Relaxed structures from a DFT study of the reaction RuCp2 → Ru(C5H5)* + C5H5* (dissociative adsorption) on bare TiN(100)

They can include metastable forms and reference structures, such as a clean host or a free molecule. Learned potentials proposed many of the starting structures, and made any amorphous part.

A slab (C10H10N52RuTi52), relaxed in r2SCAN+rVV10 with the first 52 atoms held:
125
Lattice="10.77 0 0 0 10.77 0 0 0 25" pbc="T T F"
N 0 0 6
Ti 2.071 0.414 6
N 4.142 0.828 6
Ti 6.213 1.243 6
N 8.285 1.657 6
Ti 10.356 2.071 6
N 1.657 2.485 6
Ti 3.728 2.9 6
N 5.799 3.314 6
Ti 7.87 3.728 6
N 9.941 4.142 6
Ti 1.243 4.557 6
N 3.314 4.971 6
Ti 5.385 5.385 6
N 7.456 5.799 6
Ti 9.527 6.213 6
N 0.828 6.628 6
Ti 2.9 7.042 6
N 4.971 7.456 6
Ti 7.042 7.87 6
N 9.113 8.285 6
Ti 0.414 8.699 6
N 2.485 9.113 6
Ti 4.557 9.527 6
N 6.628 9.941 6
Ti 8.699 10.356 6
Ti 0 0 8.112
N 2.071 0.414 8.112
Ti 4.142 0.828 8.112
N 6.213 1.243 8.112
Ti 8.285 1.657 8.112
N 10.356 2.071 8.112
Ti 1.657 2.485 8.112
N 3.728 2.9 8.112
Ti 5.799 3.314 8.112
N 7.87 3.728 8.112
Ti 9.941 4.142 8.112
N 1.243 4.557 8.112
Ti 3.314 4.971 8.112
N 5.385 5.385 8.112
Ti 7.456 5.799 8.112
N 9.527 6.213 8.112
Ti 0.828 6.628 8.112
N 2.9 7.042 8.112
Ti 4.971 7.456 8.112
N 7.042 7.87 8.112
Ti 9.113 8.285 8.112
N 0.414 8.699 8.112
Ti 2.485 9.113 8.112
N 4.557 9.527 8.112
Ti 6.628 9.941 8.112
N 8.699 10.356 8.112
N 0 0.001 10.236
Ti 2.07 0.418 10.222
N 4.142 0.827 10.24
Ti 6.212 1.247 10.227
N 8.284 1.658 10.237
Ti 10.355 2.072 10.222
N 1.659 2.49 10.24
Ti 3.735 2.919 10.232
N 5.799 3.317 10.245
Ti 7.86 3.736 10.238
N 9.939 4.144 10.241
Ti 1.24 4.56 10.216
Ti 5.383 5.396 10.228
Ti 9.526 6.215 10.216
N 0.832 6.631 10.241
Ti 2.921 7.034 10.237
Ti 7.023 7.852 10.23
N 9.109 8.284 10.24
Ti 0.417 8.7 10.22
N 2.487 9.111 10.237
Ti 4.561 9.506 10.215
N 6.629 9.938 10.236
Ti 8.7 10.354 10.222
N 3.313 4.973 10.275
N 7.456 5.798 10.275
N 4.971 7.449 10.277
Ti 0.002 0.002 12.233
Ti 4.13 0.837 12.225
Ti 8.298 1.653 12.229
Ti 1.654 2.484 12.234
Ti 9.942 4.14 12.236
Ti 0.815 6.635 12.233
Ti 9.122 8.297 12.23
Ti 2.479 9.116 12.226
Ti 6.63 9.947 12.228
Ti 5.816 3.264 12.269
Ti 3.278 4.976 12.325
N 5.388 5.375 12.267
Ti 7.489 5.814 12.323
N 7.061 7.896 12.336
N 4.549 9.543 12.32
N 2.072 0.417 12.391
N 6.215 1.232 12.39
N 10.357 2.07 12.39
N 3.72 2.885 12.366
N 7.885 3.718 12.375
N 1.244 4.559 12.403
N 9.523 6.215 12.405
N 2.866 7.064 12.353
N 0.414 8.702 12.387
N 8.705 10.355 12.384
Ti 4.977 7.404 12.451
H 4.803 8.417 14.064
Ru 5.337 5.515 14.294
H 6.05 2.478 14.46
C 5.09 7.636 14.826
C 5.78 3.399 14.972
H 7.264 8.258 15.044
H 3.553 3.229 15.129
C 4.457 3.749 15.403
H 7.782 4.251 15.519
C 6.285 8.211 15.501
C 6.707 4.288 15.61
H 2.981 7.55 15.649
C 4.013 7.819 15.833
C 4.566 4.85 16.284
C 5.957 5.187 16.404
H 3.755 5.346 16.79
C 5.943 8.623 16.75
H 6.352 6 16.991
C 4.53 8.379 16.957
H 6.611 9.054 17.486
H 3.986 8.614 17.863

A slab (C10H10N52RuTi52), relaxed in r2SCAN+rVV10 with the first 52 atoms held:
125
Lattice="10.77 0 0 0 10.77 0 0 0 25" pbc="T T F"
N 0 0 6
Ti 2.071 0.414 6
N 4.142 0.828 6
Ti 6.213 1.243 6
N 8.285 1.657 6
Ti 10.356 2.071 6
N 1.657 2.485 6
Ti 3.728 2.9 6
N 5.799 3.314 6
Ti 7.87 3.728 6
N 9.941 4.142 6
Ti 1.243 4.557 6
N 3.314 4.971 6
Ti 5.385 5.385 6
N 7.456 5.799 6
Ti 9.527 6.213 6
N 0.828 6.628 6
Ti 2.9 7.042 6
N 4.971 7.456 6
Ti 7.042 7.87 6
N 9.113 8.285 6
Ti 0.414 8.699 6
N 2.485 9.113 6
Ti 4.557 9.527 6
N 6.628 9.941 6
Ti 8.699 10.356 6
Ti 0 0 8.112
N 2.071 0.414 8.112
Ti 4.142 0.828 8.112
N 6.213 1.243 8.112
Ti 8.285 1.657 8.112
N 10.356 2.071 8.112
Ti 1.657 2.485 8.112
N 3.728 2.9 8.112
Ti 5.799 3.314 8.112
N 7.87 3.728 8.112
Ti 9.941 4.142 8.112
N 1.243 4.557 8.112
Ti 3.314 4.971 8.112
N 5.385 5.385 8.112
Ti 7.456 5.799 8.112
N 9.527 6.213 8.112
Ti 0.828 6.628 8.112
N 2.9 7.042 8.112
Ti 4.971 7.456 8.112
N 7.042 7.87 8.112
Ti 9.113 8.285 8.112
N 0.414 8.699 8.112
Ti 2.485 9.113 8.112
N 4.557 9.527 8.112
Ti 6.628 9.941 8.112
N 8.699 10.356 8.112
N 0.002 0.003 10.245
Ti 2.069 0.433 10.233
N 4.14 0.829 10.231
Ti 6.209 1.245 10.219
N 8.288 1.662 10.242
Ti 10.375 2.079 10.229
Ti 3.704 2.911 10.213
N 5.799 3.314 10.234
Ti 7.883 3.74 10.216
Ti 1.249 4.552 10.233
Ti 5.367 5.381 10.224
Ti 2.895 7.021 10.224
N 4.967 7.454 10.241
Ti 7.052 7.86 10.219
Ti 0.41 8.693 10.223
N 2.482 9.112 10.243
Ti 4.553 9.523 10.216
N 6.626 9.94 10.235
Ti 8.7 10.358 10.214
N 1.656 2.488 10.262
N 9.947 4.141 10.278
N 3.311 4.969 10.264
N 7.453 5.796 10.263
Ti 9.539 6.209 10.298
N 0.832 6.627 10.279
N 9.115 8.288 10.264
Ti 0.012 0.013 12.239
Ti 4.144 0.824 12.22
Ti 8.278 1.657 12.231
Ti 5.798 3.3 12.218
Ti 4.958 7.461 12.23
Ti 2.487 9.121 12.231
Ti 6.612 9.948 12.222
N 3.759 2.877 12.264
N 7.855 3.702 12.345
N 1.253 4.551 12.303
Ti 7.41 5.785 12.325
N 9.53 6.213 12.256
N 7 7.898 12.322
Ti 9.108 8.333 12.327
N 2.08 0.408 12.392
N 6.211 1.244 12.391
N 10.35 2.067 12.392
Ti 1.677 2.487 12.361
Ti 9.961 4.115 12.351
Ti 3.314 4.954 12.362
N 5.394 5.381 12.396
Ti 0.861 6.622 12.352
N 2.9 7.05 12.39
N 0.43 8.728 12.351
N 4.558 9.527 12.382
N 8.697 10.354 12.395
Ru 9.281 6.374 14.128
H 4.101 2.654 14.835
C 1.883 2.754 14.94
C 3.202 3.253 14.88
C 3.157 4.664 14.934
H 1.618 1.712 15.082
H 4.017 5.308 15.075
C 1.024 3.873 15.167
C 1.794 5.028 15.164
H 10.719 3.822 15.281
H 1.428 6.04 15.278
H 6.541 6.552 15.261
H 8.02 8.811 15.261
C 7.581 6.632 15.545
C 8.363 7.826 15.546
C 8.398 5.573 16.043
C 9.66 7.5 16.044
H 8.091 4.547 16.174
H 10.479 8.19 16.175
C 9.676 6.113 16.356
H 10.512 5.564 16.756

A slab (C10H10N52RuTi52), relaxed in r2SCAN+rVV10 with the first 52 atoms held:
125
Lattice="10.77 0 0 0 10.77 0 0 0 25" pbc="T T F"
N 0 0 6
Ti 2.071 0.414 6
N 4.142 0.828 6
Ti 6.213 1.243 6
N 8.285 1.657 6
Ti 10.356 2.071 6
N 1.657 2.485 6
Ti 3.728 2.9 6
N 5.799 3.314 6
Ti 7.87 3.728 6
N 9.941 4.142 6
Ti 1.243 4.557 6
N 3.314 4.971 6
Ti 5.385 5.385 6
N 7.456 5.799 6
Ti 9.527 6.213 6
N 0.828 6.628 6
Ti 2.9 7.042 6
N 4.971 7.456 6
Ti 7.042 7.87 6
N 9.113 8.285 6
Ti 0.414 8.699 6
N 2.485 9.113 6
Ti 4.557 9.527 6
N 6.628 9.941 6
Ti 8.699 10.356 6
Ti 0 0 8.112
N 2.071 0.414 8.112
Ti 4.142 0.828 8.112
N 6.213 1.243 8.112
Ti 8.285 1.657 8.112
N 10.356 2.071 8.112
Ti 1.657 2.485 8.112
N 3.728 2.9 8.112
Ti 5.799 3.314 8.112
N 7.87 3.728 8.112
Ti 9.941 4.142 8.112
N 1.243 4.557 8.112
Ti 3.314 4.971 8.112
N 5.385 5.385 8.112
Ti 7.456 5.799 8.112
N 9.527 6.213 8.112
Ti 0.828 6.628 8.112
N 2.9 7.042 8.112
Ti 4.971 7.456 8.112
N 7.042 7.87 8.112
Ti 9.113 8.285 8.112
N 0.414 8.699 8.112
Ti 2.485 9.113 8.112
N 4.557 9.527 8.112
Ti 6.628 9.941 8.112
N 8.699 10.356 8.112
N 0 0.001 10.236
Ti 2.07 0.418 10.222
N 4.142 0.827 10.24
Ti 6.212 1.247 10.227
N 8.284 1.658 10.237
Ti 10.355 2.072 10.222
N 1.659 2.49 10.24
Ti 3.735 2.919 10.232
N 5.799 3.318 10.245
Ti 7.86 3.736 10.238
N 9.939 4.143 10.241
Ti 1.24 4.56 10.216
Ti 5.383 5.396 10.228
Ti 9.526 6.215 10.216
N 0.832 6.631 10.241
Ti 2.921 7.034 10.237
Ti 7.023 7.852 10.23
N 9.109 8.284 10.24
Ti 0.417 8.7 10.22
N 2.487 9.111 10.237
Ti 4.561 9.506 10.215
N 6.629 9.938 10.236
Ti 8.7 10.354 10.222
N 3.313 4.973 10.275
N 7.457 5.798 10.275
N 4.971 7.449 10.277
Ti 0.002 0.002 12.233
Ti 4.13 0.837 12.225
Ti 8.298 1.653 12.229
Ti 1.653 2.484 12.234
Ti 9.942 4.14 12.236
Ti 0.815 6.635 12.233
Ti 9.122 8.297 12.23
Ti 2.479 9.116 12.226
Ti 6.63 9.947 12.228
Ti 5.816 3.265 12.269
Ti 3.278 4.976 12.324
N 5.388 5.375 12.267
Ti 7.489 5.814 12.323
N 7.061 7.895 12.336
N 4.549 9.543 12.32
N 2.072 0.417 12.391
N 6.215 1.232 12.39
N 10.357 2.07 12.39
N 3.72 2.885 12.367
N 7.885 3.718 12.375
N 1.244 4.559 12.403
N 9.523 6.215 12.405
N 2.866 7.064 12.353
N 0.413 8.702 12.387
N 8.705 10.355 12.384
Ti 4.976 7.404 12.45
H 4.8 8.417 14.063
Ru 5.337 5.517 14.296
H 6.05 2.48 14.46
C 5.09 7.638 14.825
C 5.781 3.4 14.972
H 7.264 8.26 15.038
H 3.553 3.23 15.13
C 4.457 3.75 15.404
H 7.782 4.253 15.519
C 6.286 8.214 15.498
C 6.708 4.29 15.61
H 2.983 7.552 15.654
C 4.015 7.821 15.835
C 4.566 4.851 16.285
C 5.957 5.189 16.404
C 5.947 8.626 16.748
H 3.755 5.346 16.791
H 6.352 6.002 16.991
C 4.535 8.381 16.958
H 6.617 9.057 17.481
H 3.993 8.617 17.865

A slab (C10H10N52RuTi52), relaxed in r2SCAN+rVV10 with the first 52 atoms held:
125
Lattice="10.77 0 0 0 10.77 0 0 0 25" pbc="T T F"
N 0 0 6
Ti 2.071 0.414 6
N 4.142 0.828 6
Ti 6.214 1.243 6
N 8.285 1.657 6
Ti 10.356 2.071 6
N 1.657 2.485 6
Ti 3.728 2.9 6
N 5.799 3.314 6
Ti 7.87 3.728 6
N 9.942 4.142 6
Ti 1.243 4.557 6
N 3.314 4.971 6
Ti 5.385 5.385 6
N 7.456 5.799 6
Ti 9.527 6.214 6
N 0.828 6.628 6
Ti 2.9 7.042 6
N 4.971 7.456 6
Ti 7.042 7.87 6
N 9.113 8.285 6
Ti 0.414 8.699 6
N 2.485 9.113 6
Ti 4.557 9.527 6
N 6.628 9.942 6
Ti 8.699 10.356 6
Ti 0 0 8.112
N 2.071 0.414 8.112
Ti 4.142 0.828 8.112
N 6.214 1.243 8.112
Ti 8.285 1.657 8.112
N 10.356 2.071 8.112
Ti 1.657 2.485 8.112
N 3.728 2.9 8.112
Ti 5.799 3.314 8.112
N 7.87 3.728 8.112
Ti 9.942 4.142 8.112
N 1.243 4.557 8.112
Ti 3.314 4.971 8.112
N 5.385 5.385 8.112
Ti 7.456 5.799 8.112
N 9.527 6.214 8.112
Ti 0.828 6.628 8.112
N 2.9 7.042 8.112
Ti 4.971 7.456 8.112
N 7.042 7.87 8.112
Ti 9.113 8.285 8.112
N 0.414 8.699 8.112
Ti 2.485 9.113 8.112
N 4.557 9.527 8.112
Ti 6.628 9.942 8.112
N 8.699 10.356 8.112
N 0 0.001 10.243
Ti 2.07 0.416 10.229
N 4.142 0.829 10.242
Ti 6.213 1.243 10.227
N 8.285 1.658 10.242
Ti 10.358 2.073 10.232
N 1.657 2.485 10.24
Ti 3.726 2.903 10.232
N 5.799 3.314 10.243
Ti 7.87 3.729 10.227
N 9.941 4.143 10.24
Ti 1.245 4.557 10.217
N 3.314 4.971 10.24
Ti 5.382 5.384 10.232
N 7.456 5.799 10.243
Ti 9.529 6.213 10.231
N 0.828 6.629 10.24
Ti 2.899 7.038 10.232
N 4.971 7.455 10.243
Ti 7.043 7.87 10.227
N 9.114 8.285 10.243
Ti 0.415 8.699 10.229
N 2.485 9.113 10.243
Ti 4.556 9.525 10.226
N 6.628 9.941 10.242
Ti 8.7 10.357 10.228
Ti 0.001 0 12.239
Ti 4.142 0.827 12.236
Ti 8.285 1.659 12.238
Ti 1.656 2.491 12.243
Ti 5.798 3.314 12.238
Ti 9.946 4.144 12.238
Ti 3.305 4.97 12.248
Ti 7.457 5.798 12.239
Ti 0.829 6.623 12.241
Ti 4.971 7.455 12.238
Ti 9.115 8.284 12.238
Ti 2.485 9.114 12.237
Ti 6.629 9.942 12.237
N 1.239 4.557 12.324
N 2.072 0.414 12.399
N 6.214 1.242 12.394
N 10.355 2.071 12.395
N 3.73 2.897 12.387
N 7.869 3.728 12.396
N 5.386 5.385 12.401
N 9.526 6.213 12.396
N 2.9 7.045 12.389
N 7.042 7.871 12.394
N 0.415 8.7 12.399
N 4.557 9.527 12.394
N 8.699 10.356 12.395
H 3.722 4.905 15.134
H 2.482 2.507 15.228
C 2.653 4.743 15.209
C 1.995 3.472 15.266
C 1.65 5.763 15.294
H 1.831 6.828 15.274
H 10.594 2.946 15.436
C 0.589 3.706 15.383
C 0.376 5.121 15.4
H 10.19 5.619 15.467
Ru 1.607 4.563 17.111
H 4.017 4.916 18.724
H 2.79 2.518 18.827
C 2.955 4.751 18.811
C 2.304 3.48 18.865
C 1.952 5.765 18.893
H 2.125 6.83 18.879
H 0.136 2.949 19.046
C 0.899 3.709 18.981
C 0.681 5.121 18.998
H 10.495 5.615 19.078

A slab (C10H10N52RuTi52), relaxed in r2SCAN+rVV10 with the first 52 atoms held:
125
Lattice="10.77 0 0 0 10.77 0 0 0 25" pbc="T T F"
N 0 0 6
Ti 2.071 0.414 6
N 4.142 0.828 6
Ti 6.213 1.243 6
N 8.285 1.657 6
Ti 10.356 2.071 6
N 1.657 2.485 6
Ti 3.728 2.9 6
N 5.799 3.314 6
Ti 7.87 3.728 6
N 9.941 4.142 6
Ti 1.243 4.557 6
N 3.314 4.971 6
Ti 5.385 5.385 6
N 7.456 5.799 6
Ti 9.527 6.213 6
N 0.828 6.628 6
Ti 2.9 7.042 6
N 4.971 7.456 6
Ti 7.042 7.87 6
N 9.113 8.285 6
Ti 0.414 8.699 6
N 2.485 9.113 6
Ti 4.557 9.527 6
N 6.628 9.941 6
Ti 8.699 10.356 6
Ti 0 0 8.112
N 2.071 0.414 8.112
Ti 4.142 0.828 8.112
N 6.213 1.243 8.112
Ti 8.285 1.657 8.112
N 10.356 2.071 8.112
Ti 1.657 2.485 8.112
N 3.728 2.9 8.112
Ti 5.799 3.314 8.112
N 7.87 3.728 8.112
Ti 9.941 4.142 8.112
N 1.243 4.557 8.112
Ti 3.314 4.971 8.112
N 5.385 5.385 8.112
Ti 7.456 5.799 8.112
N 9.527 6.213 8.112
Ti 0.828 6.628 8.112
N 2.9 7.042 8.112
Ti 4.971 7.456 8.112
N 7.042 7.87 8.112
Ti 9.113 8.285 8.112
N 0.414 8.699 8.112
Ti 2.485 9.113 8.112
N 4.557 9.527 8.112
Ti 6.628 9.941 8.112
N 8.699 10.356 8.112
Ti 2.065 0.412 10.19
Ti 6.215 1.248 10.223
Ti 10.359 2.069 10.231
Ti 3.722 2.888 10.226
Ti 1.246 4.549 10.218
N 3.314 4.97 10.243
Ti 5.391 5.376 10.223
Ti 9.523 6.208 10.223
N 0.828 6.629 10.242
Ti 2.897 7.051 10.227
N 4.968 7.457 10.244
Ti 7.038 7.872 10.214
N 9.116 8.286 10.244
Ti 0.424 8.71 10.234
N 2.484 9.114 10.249
Ti 4.541 9.534 10.235
N 6.626 9.943 10.243
Ti 8.71 10.359 10.218
N 0.001 0 10.252
N 4.142 0.828 10.25
N 8.287 1.653 10.271
N 1.657 2.484 10.255
N 5.796 3.31 10.269
Ti 7.873 3.725 10.282
N 9.947 4.142 10.27
N 7.455 5.803 10.269
N 2.081 0.414 12.209
N 7.87 3.729 12.229
Ti 3.306 4.971 12.234
Ti 0.837 6.639 12.232
Ti 4.954 7.461 12.235
Ti 9.121 8.294 12.234
Ti 6.617 9.942 12.232
Ti 4.117 0.816 12.281
Ti 8.304 1.621 12.338
N 10.37 2.061 12.323
Ti 1.662 2.454 12.296
Ti 5.767 3.298 12.33
Ti 9.98 4.148 12.334
N 5.359 5.403 12.349
Ti 7.449 5.834 12.332
N 9.543 6.239 12.349
Ti 2.481 9.138 12.293
Ti 0.036 10.768 12.307
N 6.194 1.214 12.351
N 3.738 2.912 12.375
N 1.239 4.556 12.405
N 2.899 7.043 12.396
N 7.042 7.866 12.398
N 0.407 8.687 12.365
N 4.566 9.521 12.37
N 8.699 10.358 12.405
Ru 7.873 3.715 14.115
C 0.821 0.202 14.794
C 1.413 1.493 14.853
H 0.869 2.427 14.949
C 1.865 10.014 14.879
H 10.531 10.758 14.909
C 2.811 1.325 14.97
H 1.73 8.945 14.997
C 3.089 10.711 14.983
H 3.535 2.118 15.094
H 4.061 10.258 15.125
H 6.624 1.807 16.007
H 9.321 1.964 16.037
C 7.208 2.714 15.994
C 8.634 2.796 16.006
C 6.691 4.044 15.989
C 8.994 4.176 16.007
H 5.648 4.32 15.998
H 9.998 4.569 16.035
C 7.795 4.946 15.996
H 7.734 6.023 16.011

A slab (C10H10N52RuTi52), relaxed in r2SCAN+rVV10 with the first 52 atoms held:
125
Lattice="10.77 0 0 0 10.77 0 0 0 25" pbc="T T F"
N 0 0 6
Ti 2.071 0.414 6
N 4.142 0.828 6
Ti 6.213 1.243 6
N 8.285 1.657 6
Ti 10.356 2.071 6
N 1.657 2.485 6
Ti 3.728 2.9 6
N 5.799 3.314 6
Ti 7.87 3.728 6
N 9.941 4.142 6
Ti 1.243 4.557 6
N 3.314 4.971 6
Ti 5.385 5.385 6
N 7.456 5.799 6
Ti 9.527 6.213 6
N 0.828 6.628 6
Ti 2.9 7.042 6
N 4.971 7.456 6
Ti 7.042 7.87 6
N 9.113 8.285 6
Ti 0.414 8.699 6
N 2.485 9.113 6
Ti 4.557 9.527 6
N 6.628 9.941 6
Ti 8.699 10.356 6
Ti 0 0 8.112
N 2.071 0.414 8.112
Ti 4.142 0.828 8.112
N 6.213 1.243 8.112
Ti 8.285 1.657 8.112
N 10.356 2.071 8.112
Ti 1.657 2.485 8.112
N 3.728 2.9 8.112
Ti 5.799 3.314 8.112
N 7.87 3.728 8.112
Ti 9.941 4.142 8.112
N 1.243 4.557 8.112
Ti 3.314 4.971 8.112
N 5.385 5.385 8.112
Ti 7.456 5.799 8.112
N 9.527 6.213 8.112
Ti 0.828 6.628 8.112
N 2.9 7.042 8.112
Ti 4.971 7.456 8.112
N 7.042 7.87 8.112
Ti 9.113 8.285 8.112
N 0.414 8.699 8.112
Ti 2.485 9.113 8.112
N 4.557 9.527 8.112
Ti 6.628 9.941 8.112
N 8.699 10.356 8.112
N 0.002 0.002 10.244
Ti 2.08 0.425 10.234
N 4.142 0.829 10.248
Ti 6.2 1.251 10.235
N 8.282 1.659 10.244
Ti 10.365 2.075 10.218
Ti 3.724 2.899 10.191
Ti 7.87 3.734 10.225
Ti 1.247 4.557 10.231
Ti 5.377 5.373 10.225
Ti 2.902 7.033 10.219
N 4.971 7.455 10.244
Ti 7.048 7.861 10.223
Ti 0.411 8.694 10.223
N 2.486 9.114 10.242
Ti 4.555 9.535 10.225
N 6.625 9.942 10.243
Ti 8.696 10.358 10.214
N 1.658 2.487 10.253
N 5.799 3.314 10.252
N 9.944 4.139 10.27
N 3.314 4.969 10.254
N 7.452 5.796 10.269
Ti 9.532 6.211 10.283
N 0.834 6.628 10.271
N 9.112 8.288 10.269
Ti 0.008 0.012 12.234
Ti 8.273 1.659 12.234
N 3.733 2.888 12.208
N 9.527 6.214 12.23
Ti 4.964 7.457 12.234
Ti 2.494 9.126 12.233
Ti 6.612 9.947 12.234
Ti 4.139 0.85 12.283
Ti 1.691 2.485 12.299
Ti 5.771 3.301 12.289
Ti 9.957 4.107 12.335
N 1.259 4.548 12.323
Ti 3.322 4.937 12.304
Ti 7.423 5.784 12.328
Ti 0.867 6.63 12.339
N 7.017 7.888 12.349
Ti 9.106 8.32 12.332
N 0.431 8.727 12.347
N 2.064 0.403 12.367
N 6.223 1.237 12.371
N 10.355 2.075 12.406
N 7.851 3.702 12.355
N 5.395 5.399 12.372
N 2.897 7.042 12.405
N 4.558 9.528 12.396
N 8.699 10.352 12.398
Ru 9.537 6.214 14.117
C 2.479 3.027 14.838
C 3.395 4.114 14.797
H 1.401 3.118 14.936
C 4.705 3.576 14.893
H 3.132 5.163 14.911
C 3.227 1.834 14.957
C 4.596 2.172 14.986
H 5.617 4.153 15.002
H 2.814 0.842 15.083
H 5.418 1.484 15.129
H 9.145 3.976 16.048
C 9.314 5.041 16.015
C 10.585 5.691 16.015
H 7.239 5.878 16.014
C 8.304 6.047 15.994
C 10.357 7.101 15.992
C 8.947 7.318 15.98
H 0.346 7.867 16.003
H 8.452 8.277 15.98
H 0.777 5.204 16.055

A slab (C10H10N52RuTi52), relaxed in r2SCAN+rVV10 with the first 52 atoms held:
125
Lattice="10.77 0 0 0 10.77 0 0 0 25" pbc="T T F"
N 0 0 6
Ti 2.071 0.414 6
N 4.142 0.828 6
Ti 6.213 1.243 6
N 8.285 1.657 6
Ti 10.356 2.071 6
N 1.657 2.485 6
Ti 3.728 2.9 6
N 5.799 3.314 6
Ti 7.87 3.728 6
N 9.941 4.142 6
Ti 1.243 4.557 6
N 3.314 4.971 6
Ti 5.385 5.385 6
N 7.456 5.799 6
Ti 9.527 6.213 6
N 0.828 6.628 6
Ti 2.9 7.042 6
N 4.971 7.456 6
Ti 7.042 7.87 6
N 9.113 8.285 6
Ti 0.414 8.699 6
N 2.485 9.113 6
Ti 4.557 9.527 6
N 6.628 9.941 6
Ti 8.699 10.356 6
Ti 0 0 8.112
N 2.071 0.414 8.112
Ti 4.142 0.828 8.112
N 6.213 1.243 8.112
Ti 8.285 1.657 8.112
N 10.356 2.071 8.112
Ti 1.657 2.485 8.112
N 3.728 2.9 8.112
Ti 5.799 3.314 8.112
N 7.87 3.728 8.112
Ti 9.941 4.142 8.112
N 1.243 4.557 8.112
Ti 3.314 4.971 8.112
N 5.385 5.385 8.112
Ti 7.456 5.799 8.112
N 9.527 6.213 8.112
Ti 0.828 6.628 8.112
N 2.9 7.042 8.112
Ti 4.971 7.456 8.112
N 7.042 7.87 8.112
Ti 9.113 8.285 8.112
N 0.414 8.699 8.112
Ti 2.485 9.113 8.112
N 4.557 9.527 8.112
Ti 6.628 9.941 8.112
N 8.699 10.356 8.112
Ti 2.071 0.412 10.189
N 4.141 0.828 10.248
Ti 6.205 1.241 10.225
N 8.286 1.658 10.243
Ti 10.369 2.065 10.226
Ti 3.717 2.886 10.235
N 5.798 3.312 10.243
Ti 7.88 3.735 10.223
Ti 1.238 4.554 10.226
N 3.312 4.967 10.244
Ti 5.383 5.382 10.215
Ti 2.897 7.048 10.216
N 4.969 7.459 10.243
Ti 7.048 7.867 10.223
Ti 0.413 8.704 10.231
Ti 4.548 9.537 10.234
N 6.627 9.942 10.242
Ti 8.707 10.359 10.218
N 0.002 0.001 10.255
N 1.657 2.484 10.252
N 9.945 4.139 10.27
N 7.453 5.798 10.27
Ti 9.529 6.217 10.283
N 0.832 6.629 10.27
N 9.113 8.291 10.27
N 2.484 9.113 10.252
N 2.081 0.408 12.206
Ti 8.283 1.651 12.232
Ti 5.793 3.299 12.233
Ti 3.311 4.959 12.235
N 9.528 6.214 12.23
Ti 4.96 7.463 12.233
Ti 6.614 9.951 12.234
Ti 0.033 0.008 12.305
Ti 4.119 0.825 12.285
Ti 1.669 2.454 12.3
N 7.852 3.702 12.347
Ti 9.958 4.11 12.332
Ti 7.423 5.793 12.336
Ti 0.865 6.644 12.333
N 7.014 7.888 12.346
Ti 9.111 8.326 12.337
N 0.422 8.714 12.325
Ti 2.487 9.143 12.287
N 6.212 1.245 12.396
N 10.341 2.083 12.37
N 3.733 2.909 12.37
N 1.268 4.536 12.356
N 5.389 5.386 12.398
N 2.896 7.041 12.406
N 4.568 9.521 12.368
N 8.698 10.355 12.405
Ru 9.521 6.23 14.118
C 0.799 0.391 14.809
C 1.639 1.539 14.824
H 10.489 0.401 14.923
C 2.978 1.094 14.927
H 1.301 2.566 14.936
C 1.629 10.017 14.908
H 1.283 8.995 14.994
C 2.969 10.452 14.977
H 3.843 1.731 15.061
H 3.835 9.82 15.112
H 7.918 4.611 16.02
C 10.079 5.187 16.031
C 8.667 5.386 16.002
C 10.706 6.466 16.02
C 8.422 6.792 15.974
H 7.454 7.268 15.964
C 9.683 7.46 15.985
H 9.838 8.528 15.995
H 10.583 4.235 16.08
H 0.998 6.65 16.059
